Relaxed structures: Fm-3m Pt(100) on I4/mmm NbGa3(001)

2 cells of Pt(100) on 1 of NbGa3(001), with [010] along [100]; the film is strained by −4.0% and −4.0% in the plane and +5.5% along its normal. The learned potential PET-MAD placed the film on the substrate, for up to three pairs of terminations. DFT then relaxed up to 6 Å on each side of the interface, with the rest of the substrate held and the rest of the film rigid, and the same atoms of each slab alone.

The interface (Ga9Nb3Pt12), relaxed in r2SCAN+rVV10:
24
Lattice="3.7789 0 0 0 3.7789 0 0 0 38.4" pbc="T T F"
Ga 1.885 0.005 7.494
Ga 0.001 1.897 7.506
Ga 1.895 1.889 9.666
Nb 0.003 3.777 9.827
Ga 1.891 0.002 11.927
Ga 0.003 1.89 11.927
Nb 1.893 1.889 14.135
Ga 0.004 3.778 14.105
Ga 0.004 1.889 16.304
Ga 1.894 3.778 16.304
Nb 0.005 3.778 18.489
Ga 1.895 1.889 18.784
Pt 0.005 1.888 20.626
Pt 1.895 3.778 20.626
Pt 1.896 1.888 22.74
Pt 0.006 3.778 22.73
Pt 0.006 1.888 24.79
Pt 1.896 3.778 24.79
Pt 1.895 1.888 26.85
Pt 0.006 3.777 26.85
Pt 0.003 1.886 28.92
Pt 1.893 3.776 28.92
Pt 1.89 1.885 30.945
Pt 0.001 3.775 30.945

The strained slab of Fm-3m Pt(100) alone (Pt12), relaxed in r2SCAN+rVV10:
12
Lattice="3.7789 0 0 0 3.7789 0 0 0 24" pbc="T T F"
Pt 1.896 0.003 6.876
Pt 0.007 1.893 6.876
Pt 0.008 0.003 8.905
Pt 1.898 1.893 8.905
Pt 1.9 0.003 10.97
Pt 0.011 1.893 10.97
Pt 0.012 0.003 13.028
Pt 1.902 1.893 13.028
Pt 1.899 0.001 15.097
Pt 0.01 1.891 15.097
Pt 0.007 0.001 17.122
Pt 1.896 1.89 17.122

The interface (Ga9Nb3Pt12), relaxed in r2SCAN+rVV10:
24
Lattice="3.7789 0 0 0 3.7789 0 0 0 38.4" pbc="T T F"
Ga 0.009 3.773 7.503
Nb 1.894 1.888 7.978
Ga 0.004 1.89 10.012
Ga 1.894 3.778 10.012
Ga 1.893 1.888 12.127
Nb 0.002 3.778 12.266
Ga 1.892 0.001 14.379
Ga 0.003 1.89 14.379
Ga 0.003 0.003 16.499
Nb 1.892 1.892 16.623
Ga 1.892 0.004 18.737
Ga 0.003 1.894 18.737
Pt 0.003 0.005 20.445
Pt 1.893 1.894 20.88
Pt 1.892 0.006 22.811
Pt 0.003 1.895 22.811
Pt 0.003 0.006 24.888
Pt 1.892 1.895 24.855
Pt 1.892 0.006 26.924
Pt 0.002 1.895 26.924
Pt 3.778 0.004 28.994
Pt 1.889 1.893 28.994
Pt 1.886 0.003 31.018
Pt 3.776 1.893 31.018
